Relaxed structures from a DFT study of Fe on Mo's site in free-standing monolayer 2H-MoS2

They can include metastable forms and reference structures, such as a clean host or a free molecule. Learned potentials proposed many of the starting structures, and made any amorphous part.

A slab (FeMo35S72, charge -2, net moment 6 μB), relaxed in HSE06:
108
Lattice="18.902 0 0 -9.451 16.3696 0 0 0 19" pbc="T T F"
S -1.574 4.6 7.941
S 6.281 12.713 7.95
S -7.821 15.428 7.938
S 4.681 15.433 7.941
S 3.152 1.817 7.959
S 6.304 1.816 7.957
S 9.453 1.816 7.956
S 12.606 1.814 7.956
S 15.777 1.804 7.977
S -0.006 1.872 7.973
S 7.877 4.546 7.956
S 11.03 4.545 7.957
S 14.183 4.545 7.956
S 1.582 4.574 7.95
S 4.724 4.552 7.957
S -3.15 7.29 7.953
S 0.003 7.295 7.952
S 3.149 7.286 7.951
S 6.3 7.276 7.956
S 9.452 7.275 7.956
S 12.604 7.275 7.955
S -4.717 10.002 7.952
S -1.573 10.008 7.951
S 1.57 10.006 7.951
S 4.716 9.999 7.951
S 7.872 10.002 7.956
S 11.03 10.002 7.957
S -6.282 12.716 7.951
S -3.141 12.726 7.953
S -0.002 12.728 7.951
S 3.135 12.72 7.951
S 9.454 12.731 7.959
S 7.826 15.439 7.973
S -4.703 15.452 7.951
S -1.57 15.453 7.952
S 1.563 15.452 7.953
Mo 3.2 0.002 9.501
Mo 4.729 2.731 9.501
Mo 7.88 2.727 9.502
Mo 11.029 2.724 9.502
Mo 14.181 2.725 9.502
Mo -1.569 2.819 9.501
Mo 1.603 2.771 9.501
Mo -3.151 5.479 9.502
Mo 0.002 5.487 9.502
Mo 3.151 5.479 9.502
Mo 6.302 5.458 9.502
Mo 9.453 5.455 9.502
Mo 12.606 5.456 9.502
Mo -4.722 8.19 9.502
Mo -1.573 8.198 9.502
Mo 1.576 8.196 9.502
Mo 4.721 8.188 9.502
Mo 7.875 8.183 9.502
Mo 11.029 8.182 9.502
Mo -6.284 10.904 9.502
Mo -3.143 10.91 9.502
Mo -0.001 10.914 9.502
Mo 3.141 10.907 9.502
Mo 6.282 10.902 9.501
Mo 9.451 10.909 9.501
Mo -4.709 13.632 9.502
Mo -1.569 13.636 9.502
Mo 1.566 13.633 9.502
Mo 4.7 13.624 9.501
Mo 7.853 13.596 9.501
Mo 11.049 13.597 9.501
Fe -9.362 16.319 9.5
Mo 6.226 16.319 9.501
Mo -3.135 16.359 9.502
Mo -0.003 16.364 9.502
Mo 3.13 16.358 9.502
S 3.152 1.817 11.043
S 6.303 1.816 11.047
S 9.453 1.817 11.048
S 12.606 1.814 11.047
S 15.778 1.804 11.025
S -0.006 1.873 11.029
S 7.877 4.546 11.048
S 11.03 4.545 11.047
S 14.183 4.545 11.047
S 4.724 4.551 11.047
S 6.3 7.276 11.048
S 9.452 7.275 11.047
S 12.604 7.275 11.048
S 7.872 10.002 11.046
S 11.03 10.002 11.046
S 9.454 12.732 11.043
S 7.827 15.438 11.029
S -1.574 4.599 11.062
S 1.582 4.574 11.053
S -3.15 7.29 11.051
S 0.003 7.295 11.052
S 3.149 7.286 11.053
S -4.717 10.002 11.052
S -1.573 10.008 11.053
S 1.571 10.006 11.053
S 4.716 9.999 11.052
S -6.283 12.716 11.052
S -3.141 12.727 11.051
S -0.002 12.728 11.053
S 3.135 12.72 11.052
S 6.282 12.713 11.052
S -7.822 15.429 11.062
S 4.681 15.433 11.062
S -4.704 15.452 11.052
S -1.57 15.454 11.052
S 1.563 15.452 11.051

A slab (FeMo35S72, charge -2, net moment 2 μB), relaxed in HSE06:
108
Lattice="18.902 0 0 -9.451 16.3696 0 0 0 19" pbc="T T F"
S -1.564 4.584 7.94
S 1.585 4.576 7.943
S 3.148 7.286 7.949
S -1.579 10.008 7.95
S 1.566 10.006 7.949
S 4.711 9.996 7.949
S -6.299 12.735 7.947
S -0.008 12.728 7.95
S 3.13 12.718 7.949
S 6.273 12.704 7.946
S 4.692 15.432 7.947
S -4.719 15.459 7.945
S 0.018 1.836 7.988
S 3.17 1.832 7.956
S 6.312 1.818 7.955
S 9.46 1.815 7.954
S 12.614 1.81 7.954
S 15.787 1.788 7.972
S 7.883 4.547 7.954
S 11.037 4.543 7.955
S 14.191 4.538 7.956
S 4.731 4.558 7.955
S -3.149 7.285 7.952
S 0.001 7.293 7.951
S 6.302 7.277 7.954
S 9.456 7.274 7.954
S 12.608 7.272 7.954
S -4.724 10.007 7.951
S 7.869 9.999 7.955
S 11.031 10.003 7.956
S -3.152 12.732 7.953
S 9.445 12.724 7.955
S 7.826 15.421 7.973
S -7.912 15.495 7.999
S -1.575 15.456 7.951
S 1.565 15.451 7.951
Mo 3.2 0.021 9.5
Fe 0.143 0.087 9.501
Mo 4.742 2.739 9.5
Mo 7.887 2.727 9.5
Mo 11.037 2.722 9.5
Mo 14.192 2.716 9.5
Mo -1.564 2.8 9.5
Mo 1.627 2.784 9.5
Mo -3.142 5.47 9.5
Mo 0.006 5.482 9.5
Mo 3.152 5.479 9.5
Mo 6.307 5.461 9.5
Mo 9.46 5.454 9.5
Mo 12.613 5.452 9.5
Mo -4.723 8.189 9.5
Mo -1.575 8.196 9.5
Mo 1.574 8.195 9.5
Mo 4.72 8.186 9.5
Mo 7.877 8.182 9.5
Mo 11.033 8.181 9.5
Mo -6.291 10.917 9.5
Mo -3.15 10.914 9.5
Mo -0.007 10.914 9.5
Mo 3.136 10.905 9.5
Mo 6.276 10.896 9.5
Mo 9.447 10.905 9.5
Mo -4.724 13.643 9.5
Mo -1.576 13.639 9.5
Mo 1.562 13.632 9.5
Mo 4.697 13.619 9.5
Mo 7.847 13.58 9.5
Mo 11.026 13.6 9.5
Mo 6.259 16.309 9.5
Mo -3.143 16.361 9.5
Mo -0.002 16.364 9.5
Mo 3.135 16.355 9.5
S 0.018 1.837 11.013
S 3.17 1.832 11.045
S 6.312 1.817 11.044
S 9.46 1.815 11.046
S 12.614 1.81 11.045
S 15.786 1.788 11.028
S 7.883 4.547 11.045
S 11.037 4.543 11.045
S 14.191 4.538 11.044
S 4.731 4.558 11.045
S -3.149 7.285 11.047
S 0.001 7.293 11.049
S 6.302 7.277 11.046
S 9.456 7.274 11.045
S 12.608 7.272 11.046
S -4.724 10.007 11.048
S -1.579 10.008 11.05
S 1.566 10.006 11.05
S 7.869 9.999 11.045
S 11.031 10.003 11.043
S -3.152 12.732 11.046
S -0.008 12.728 11.05
S 9.445 12.724 11.045
S 7.826 15.421 11.027
S -7.911 15.494 11.002
S -1.574 15.456 11.049
S 1.565 15.451 11.048
S -1.564 4.584 11.06
S 1.585 4.577 11.057
S 3.148 7.287 11.05
S 4.711 9.996 11.051
S -6.299 12.735 11.053
S 3.13 12.718 11.05
S 6.273 12.704 11.053
S 4.692 15.432 11.052
S -4.718 15.459 11.055

A slab (FeMo35S72, charge +2), relaxed in HSE06:
108
Lattice="18.902 0 0 -9.451 16.3696 0 0 0 19" pbc="T T F"
S 3.147 1.817 7.944
S 6.301 1.822 7.95
S 12.603 1.822 7.95
S 15.757 1.816 7.944
S 4.729 4.546 7.95
S 14.175 4.545 7.95
S 7.88 10.003 7.95
S 11.024 10.003 7.95
S 9.452 12.738 7.944
S 0.001 1.735 8.017
S 9.452 1.822 7.95
S -1.57 4.541 7.95
S 1.573 4.542 7.95
S 7.878 4.548 7.95
S 11.026 4.548 7.95
S -3.152 7.271 7.952
S 0.001 7.274 7.952
S 3.154 7.271 7.952
S 6.304 7.274 7.95
S 9.452 7.275 7.95
S 12.6 7.274 7.95
S -4.73 10.004 7.952
S -1.576 10.003 7.953
S 1.578 10.003 7.953
S 4.732 10.004 7.952
S -6.303 12.739 7.95
S -3.151 12.733 7.951
S 0.001 12.735 7.953
S 3.153 12.733 7.952
S 6.305 12.738 7.95
S -7.948 15.503 8.017
S -4.731 15.46 7.95
S -1.577 15.465 7.952
S 1.579 15.465 7.952
S 4.733 15.46 7.95
S 7.95 15.503 8.018
Fe 0.001 0.001 9.5
Mo 3.144 0 9.5
Mo 6.294 0.007 9.5
Mo 9.452 0.005 9.5
Mo 12.61 0.007 9.5
Mo 15.759 -0.001 9.5
Mo -1.569 2.723 9.5
Mo 1.572 2.723 9.5
Mo 4.722 2.726 9.5
Mo 7.876 2.73 9.5
Mo 11.028 2.73 9.5
Mo 14.183 2.726 9.5
Mo 3.153 5.447 9.5
Mo 15.751 5.447 9.5
Mo 0.001 5.451 9.5
Mo 6.303 5.456 9.5
Mo 9.452 5.457 9.5
Mo 12.602 5.456 9.5
Mo -1.576 8.181 9.5
Mo 1.578 8.181 9.5
Mo 4.731 8.183 9.5
Mo 7.878 8.185 9.5
Mo 11.026 8.185 9.5
Mo 14.173 8.183 9.5
Mo -3.154 10.914 9.5
Mo 0.001 10.913 9.5
Mo 3.156 10.914 9.5
Mo 6.311 10.917 9.5
Mo 9.452 10.919 9.5
Mo 12.593 10.917 9.5
Mo -7.877 13.649 9.5
Mo -4.73 13.645 9.5
Mo -1.577 13.645 9.5
Mo 1.579 13.645 9.5
Mo 4.732 13.645 9.5
Mo 7.879 13.648 9.5
S 0.001 1.735 10.983
S -1.57 4.541 11.05
S 1.573 4.542 11.05
S -3.152 7.271 11.048
S 0.001 7.274 11.049
S 3.154 7.271 11.048
S -4.73 10.004 11.048
S -1.576 10.003 11.048
S 1.578 10.003 11.048
S 4.732 10.004 11.048
S -6.303 12.739 11.05
S -3.151 12.733 11.049
S 0.001 12.735 11.048
S 3.153 12.733 11.049
S 6.305 12.739 11.05
S -7.947 15.503 10.982
S -4.732 15.46 11.05
S -1.577 15.465 11.048
S 1.579 15.465 11.048
S 7.95 15.503 10.982
S 3.147 1.817 11.056
S 6.301 1.822 11.05
S 9.452 1.822 11.05
S 12.603 1.822 11.05
S 15.758 1.816 11.056
S 4.729 4.545 11.05
S 7.878 4.548 11.05
S 11.026 4.548 11.05
S 14.175 4.545 11.05
S 6.304 7.274 11.05
S 9.452 7.275 11.05
S 12.6 7.274 11.05
S 7.88 10.003 11.05
S 11.024 10.003 11.051
S 9.452 12.738 11.056
S 4.733 15.46 11.05

A slab (FeMo35S72, charge +2), relaxed in rev-vdW-DF2:
108
Lattice="19.0201 0 0 -9.5101 16.4719 0 0 0 19" pbc="T T F"
S 3.171 1.831 7.922
S 6.342 1.834 7.928
S 9.51 1.833 7.928
S 12.679 1.834 7.928
S 15.849 1.831 7.923
S -1.581 4.565 7.929
S 1.581 4.565 7.929
S 4.759 4.575 7.927
S 7.927 4.576 7.928
S 11.094 4.576 7.929
S 14.261 4.575 7.928
S -3.173 7.315 7.932
S 0 7.316 7.931
S 3.173 7.315 7.931
S 6.343 7.32 7.928
S 9.51 7.319 7.928
S 12.677 7.319 7.928
S -4.762 10.067 7.931
S -1.588 10.064 7.932
S 1.588 10.065 7.932
S 4.762 10.068 7.932
S 7.927 10.063 7.928
S 11.092 10.063 7.928
S -6.347 12.819 7.929
S -3.174 12.814 7.931
S 0 12.815 7.932
S 3.175 12.814 7.932
S 6.347 12.821 7.93
S 9.51 12.81 7.923
S -4.764 15.558 7.929
S -1.588 15.562 7.932
S 1.59 15.562 7.932
S 4.766 15.559 7.93
S 0.001 1.743 7.999
S -7.998 15.599 7.999
S 8.001 15.602 8.001
Fe 0.002 0.001 9.501
Mo 3.166 0.007 9.5
Mo 6.332 0.008 9.499
Mo 9.51 0.006 9.499
Mo 12.689 0.009 9.5
Mo 15.856 0.007 9.501
Mo 1.588 2.737 9.5
Mo 4.754 2.745 9.499
Mo 7.926 2.747 9.499
Mo 11.095 2.747 9.499
Mo 14.266 2.745 9.5
Mo 17.433 2.736 9.5
Mo 0 5.48 9.5
Mo 3.173 5.479 9.499
Mo 6.342 5.49 9.498
Mo 9.51 5.491 9.499
Mo 12.678 5.49 9.499
Mo 15.847 5.479 9.499
Mo -1.587 8.23 9.499
Mo 1.587 8.23 9.499
Mo 4.76 8.233 9.499
Mo 7.926 8.235 9.499
Mo 11.093 8.234 9.499
Mo 14.259 8.233 9.499
Mo -3.176 10.982 9.499
Mo 0 10.981 9.499
Mo 3.176 10.983 9.5
Mo 6.352 10.985 9.5
Mo 9.509 10.982 9.5
Mo 12.668 10.984 9.499
Mo -4.764 13.731 9.499
Mo -1.589 13.731 9.499
Mo 1.589 13.731 9.5
Mo 4.764 13.732 9.5
Mo 7.934 13.729 9.501
Mo 11.087 13.727 9.5
S 0.001 1.744 11.001
S -7.997 15.599 11.001
S 8.002 15.601 11.001
S 3.172 1.832 11.076
S 6.342 1.835 11.07
S 9.51 1.834 11.07
S 12.678 1.835 11.071
S 15.849 1.831 11.077
S -1.581 4.566 11.07
S 1.581 4.566 11.07
S 4.76 4.575 11.07
S 7.926 4.577 11.069
S 11.093 4.577 11.069
S 14.261 4.575 11.071
S -3.173 7.315 11.067
S 0 7.316 11.068
S 3.173 7.315 11.066
S 6.343 7.319 11.069
S 9.51 7.319 11.069
S 12.677 7.319 11.07
S -4.762 10.066 11.067
S -1.588 10.064 11.066
S 1.588 10.064 11.066
S 4.762 10.067 11.067
S 7.928 10.062 11.071
S 11.092 10.062 11.07
S -6.346 12.819 11.07
S -3.174 12.813 11.067
S 0 12.814 11.067
S 3.174 12.814 11.068
S 6.347 12.82 11.071
S 9.51 12.81 11.078
S -4.764 15.558 11.07
S -1.588 15.562 11.067
S 1.589 15.562 11.067
S 4.766 15.559 11.071

A slab (FeMo80S162, charge +2), relaxed in r2SCAN+rVV10:
243
Lattice="28.5506 0 0 -14.2753 24.7256 0 0 0 19" pbc="T T F"
S 3.171 1.831 7.936
S 6.346 1.836 7.941
S 9.518 1.836 7.942
S 12.69 1.834 7.943
S 15.861 1.834 7.943
S 19.033 1.835 7.943
S 22.205 1.836 7.942
S 25.38 1.831 7.937
S -1.582 4.568 7.942
S 1.582 4.568 7.942
S 4.763 4.577 7.941
S 7.935 4.581 7.942
S 11.105 4.581 7.942
S 14.275 4.581 7.943
S 17.446 4.581 7.942
S 20.616 4.581 7.942
S 23.787 4.577 7.942
S -3.175 7.317 7.944
S 0 7.318 7.943
S 3.174 7.317 7.944
S 6.349 7.325 7.942
S 9.52 7.327 7.942
S 12.69 7.327 7.942
S 15.86 7.327 7.942
S 19.031 7.327 7.942
S 22.203 7.325 7.943
S -4.761 10.069 7.944
S -1.587 10.066 7.944
S 1.588 10.066 7.944
S 4.761 10.069 7.944
S 7.933 10.072 7.943
S 11.105 10.072 7.943
S 14.275 10.072 7.942
S 17.446 10.072 7.943
S 20.617 10.072 7.943
S -6.348 12.819 7.943
S -3.174 12.817 7.944
S 0 12.816 7.944
S 3.174 12.817 7.944
S 6.348 12.819 7.943
S 9.519 12.819 7.943
S 12.69 12.818 7.942
S 15.861 12.818 7.942
S 19.031 12.819 7.943
S -7.936 15.568 7.944
S -4.762 15.568 7.944
S -1.588 15.567 7.944
S 1.588 15.567 7.944
S 4.762 15.568 7.944
S 7.936 15.568 7.944
S 11.105 15.566 7.943
S 14.275 15.564 7.942
S 17.444 15.565 7.942
S -9.526 18.318 7.944
S -6.352 18.317 7.944
S -3.176 18.317 7.944
S 0 18.317 7.944
S 3.176 18.317 7.944
S 6.351 18.318 7.944
S 9.526 18.319 7.944
S 12.693 18.312 7.942
S 15.857 18.312 7.942
S -11.11 21.071 7.942
S -7.937 21.066 7.944
S -4.764 21.068 7.944
S -1.588 21.066 7.944
S 1.588 21.066 7.944
S 4.764 21.067 7.944
S 7.938 21.067 7.944
S 11.11 21.072 7.943
S 14.275 21.065 7.936
S -9.527 23.811 7.942
S -6.351 23.816 7.944
S -3.175 23.814 7.944
S 0 23.813 7.943
S 3.175 23.814 7.944
S 6.352 23.816 7.944
S 9.529 23.812 7.943
S 0.001 1.744 8.013
S -12.763 23.852 8.013
S 12.766 23.855 8.014
Fe 0.002 0 9.501
Mo 3.169 0.004 9.5
Mo 6.335 0.008 9.499
Mo 9.512 0.006 9.499
Mo 12.688 0.004 9.499
Mo 15.863 0.004 9.499
Mo 19.038 0.004 9.499
Mo 22.217 0.009 9.5
Mo 25.384 0.005 9.501
Mo 1.587 2.74 9.5
Mo 4.756 2.746 9.499
Mo 20.62 2.75 9.499
Mo 23.795 2.746 9.5
Mo 26.964 2.74 9.5
Mo 7.931 2.75 9.499
Mo 11.103 2.75 9.499
Mo 14.275 2.75 9.499
Mo 17.447 2.75 9.499
Mo 0 5.482 9.5
Mo 3.174 5.481 9.499
Mo 6.347 5.493 9.499
Mo 9.519 5.496 9.499
Mo 12.69 5.496 9.499
Mo 15.861 5.496 9.499
Mo 19.032 5.496 9.499
Mo 22.204 5.493 9.499
Mo 25.376 5.481 9.499
Mo -1.587 8.231 9.499
Mo 1.587 8.231 9.499
Mo 4.762 8.235 9.499
Mo 7.933 8.241 9.499
Mo 11.105 8.242 9.499
Mo 14.275 8.242 9.499
Mo 17.446 8.242 9.499
Mo 20.617 8.241 9.499
Mo 23.791 8.236 9.499
Mo -3.174 10.983 9.499
Mo 0 10.981 9.499
Mo 3.174 10.983 9.499
Mo 6.347 10.986 9.499
Mo 9.519 10.988 9.499
Mo 12.69 10.988 9.499
Mo 15.861 10.988 9.499
Mo 19.031 10.988 9.499
Mo 22.204 10.986 9.499
Mo -4.762 13.735 9.499
Mo -1.587 13.733 9.499
Mo 1.587 13.733 9.499
Mo 4.762 13.735 9.499
Mo 7.935 13.736 9.499
Mo 11.105 13.735 9.499
Mo 14.275 13.734 9.499
Mo 17.445 13.735 9.499
Mo 20.616 13.736 9.499
Mo -6.351 16.485 9.499
Mo -3.176 16.484 9.499
Mo 0 16.484 9.499
Mo 3.176 16.484 9.499
Mo 6.351 16.485 9.499
Mo 9.522 16.486 9.499
Mo 12.691 16.482 9.499
Mo 15.859 16.482 9.499
Mo 19.026 16.484 9.499
Mo -7.941 19.235 9.499
Mo -4.765 19.235 9.499
Mo -1.588 19.234 9.499
Mo 1.588 19.234 9.499
Mo 4.765 19.235 9.499
Mo 7.941 19.236 9.5
Mo 11.116 19.236 9.5
Mo 14.275 19.234 9.5
Mo 17.435 19.235 9.499
Mo -9.527 21.984 9.499
Mo -6.353 21.984 9.499
Mo -3.177 21.983 9.499
Mo 0 21.982 9.499
Mo 3.177 21.983 9.499
Mo 6.353 21.985 9.5
Mo 9.528 21.985 9.5
Mo 12.696 21.981 9.501
Mo 15.856 21.98 9.5
S 0.001 1.744 10.987
S -12.762 23.852 10.988
S 12.766 23.855 10.987
S 3.172 1.831 11.062
S 6.346 1.837 11.056
S 9.518 1.836 11.056
S 12.69 1.834 11.056
S 15.861 1.834 11.056
S 19.033 1.835 11.055
S 22.205 1.837 11.057
S 25.38 1.831 11.063
S -1.582 4.568 11.057
S 1.582 4.568 11.057
S 4.763 4.578 11.056
S 7.934 4.581 11.056
S 11.105 4.581 11.056
S 14.275 4.581 11.056
S 17.446 4.581 11.056
S 20.616 4.581 11.056
S 23.787 4.577 11.057
S -3.175 7.317 11.054
S 0 7.319 11.055
S 3.174 7.317 11.054
S 6.349 7.325 11.056
S 9.52 7.327 11.056
S 12.69 7.327 11.056
S 15.86 7.327 11.056
S 19.031 7.327 11.056
S 22.203 7.325 11.055
S -4.761 10.069 11.055
S -1.587 10.066 11.054
S 1.588 10.066 11.054
S 4.761 10.069 11.055
S 7.933 10.072 11.056
S 11.105 10.072 11.056
S 14.275 10.072 11.056
S 17.446 10.072 11.056
S 20.617 10.072 11.056
S -6.348 12.819 11.055
S -3.174 12.817 11.054
S 0 12.816 11.054
S 3.174 12.817 11.054
S 6.348 12.819 11.055
S 9.519 12.819 11.056
S 12.69 12.818 11.056
S 15.861 12.818 11.056
S 19.031 12.819 11.056
S -7.936 15.568 11.055
S -4.762 15.568 11.054
S -1.588 15.567 11.054
S 1.588 15.567 11.054
S 4.762 15.568 11.054
S 7.936 15.568 11.055
S 11.105 15.566 11.055
S 14.275 15.563 11.056
S 17.444 15.565 11.056
S -9.526 18.318 11.054
S -6.352 18.317 11.054
S -3.176 18.317 11.054
S 0 18.317 11.054
S 3.176 18.317 11.054
S 6.351 18.318 11.054
S 9.526 18.318 11.055
S 12.693 18.311 11.057
S 15.857 18.311 11.057
S -11.11 21.071 11.057
S -7.937 21.066 11.055
S -4.764 21.068 11.054
S -1.588 21.066 11.054
S 1.588 21.066 11.054
S 4.764 21.067 11.054
S 7.937 21.066 11.056
S 11.11 21.071 11.058
S 14.275 21.064 11.064
S -9.526 23.811 11.057
S -6.351 23.816 11.054
S -3.175 23.814 11.055
S 0 23.813 11.055
S 3.175 23.814 11.055
S 6.352 23.817 11.055
S 9.528 23.812 11.058

A slab (FeMo35S72, charge +1, net moment 1 μB), relaxed in rev-vdW-DF2:
108
Lattice="19.0201 0 0 -9.5101 16.4719 0 0 0 19" pbc="T T F"
S 3.158 1.831 7.928
S 6.332 1.831 7.934
S 9.51 1.83 7.933
S 12.688 1.831 7.934
S 15.862 1.831 7.929
S -1.582 4.589 7.93
S 1.582 4.589 7.93
S 4.753 4.575 7.932
S 7.924 4.571 7.933
S 11.096 4.571 7.934
S 14.267 4.575 7.932
S -3.172 7.324 7.934
S 0 7.331 7.933
S 3.171 7.324 7.934
S 6.339 7.314 7.932
S 9.51 7.311 7.933
S 12.681 7.314 7.933
S -4.759 10.067 7.933
S -1.587 10.073 7.935
S 1.587 10.073 7.935
S 4.759 10.068 7.933
S 7.922 10.05 7.931
S 11.099 10.05 7.931
S -6.35 12.814 7.923
S -3.179 12.818 7.936
S 0 12.82 7.935
S 3.179 12.818 7.936
S 6.35 12.814 7.923
S 9.51 12.775 7.921
S -4.788 15.559 7.933
S -1.595 15.563 7.936
S 1.595 15.563 7.937
S 4.788 15.559 7.934
S 0 1.807 7.984
S -8.047 15.6 8.017
S 8.047 15.601 8.017
Mo 3.141 0.007 9.501
Mo 6.319 0.004 9.502
Mo 9.51 0.004 9.502
Mo 12.701 0.004 9.502
Mo 15.879 0.007 9.501
Fe 0 0.122 9.5
Mo 4.745 2.746 9.502
Mo 7.922 2.742 9.502
Mo 11.098 2.742 9.502
Mo 14.275 2.746 9.502
Mo -1.58 2.764 9.502
Mo 1.58 2.764 9.502
Mo -3.172 5.492 9.502
Mo 0 5.501 9.502
Mo 3.172 5.492 9.502
Mo 6.338 5.485 9.502
Mo 9.51 5.483 9.502
Mo 12.682 5.486 9.502
Mo -1.587 8.241 9.502
Mo 1.587 8.241 9.502
Mo 4.758 8.236 9.502
Mo 7.924 8.225 9.501
Mo 11.096 8.225 9.502
Mo 14.262 8.236 9.502
Mo -3.176 10.986 9.502
Mo 0 10.988 9.502
Mo 3.177 10.986 9.502
Mo 6.345 10.982 9.501
Mo 9.51 10.958 9.5
Mo 12.675 10.982 9.501
Mo -4.776 13.731 9.501
Mo -1.591 13.733 9.502
Mo 1.591 13.733 9.502
Mo 4.776 13.731 9.501
Mo 7.948 13.681 9.5
Mo 11.072 13.681 9.5
S 0 1.805 11.018
S -8.048 15.6 10.984
S 8.049 15.6 10.984
S 3.158 1.83 11.074
S 6.332 1.83 11.07
S 9.51 1.83 11.071
S 12.688 1.831 11.07
S 15.862 1.83 11.075
S -1.582 4.589 11.075
S 1.582 4.589 11.074
S 4.753 4.575 11.072
S 7.924 4.571 11.071
S 11.096 4.571 11.071
S 14.267 4.575 11.072
S -3.172 7.325 11.07
S 0 7.331 11.071
S 3.172 7.324 11.07
S 6.339 7.315 11.071
S 9.51 7.312 11.071
S 12.681 7.315 11.071
S -4.76 10.068 11.07
S -1.588 10.074 11.069
S 1.588 10.074 11.069
S 4.76 10.068 11.07
S 7.922 10.051 11.07
S 11.098 10.051 11.07
S -6.351 12.814 11.078
S -3.18 12.819 11.067
S 0 12.82 11.069
S 3.18 12.819 11.067
S 6.351 12.814 11.078
S 9.51 12.775 11.079
S -4.788 15.558 11.069
S -1.595 15.563 11.067
S 1.595 15.563 11.068
S 4.789 15.559 11.069
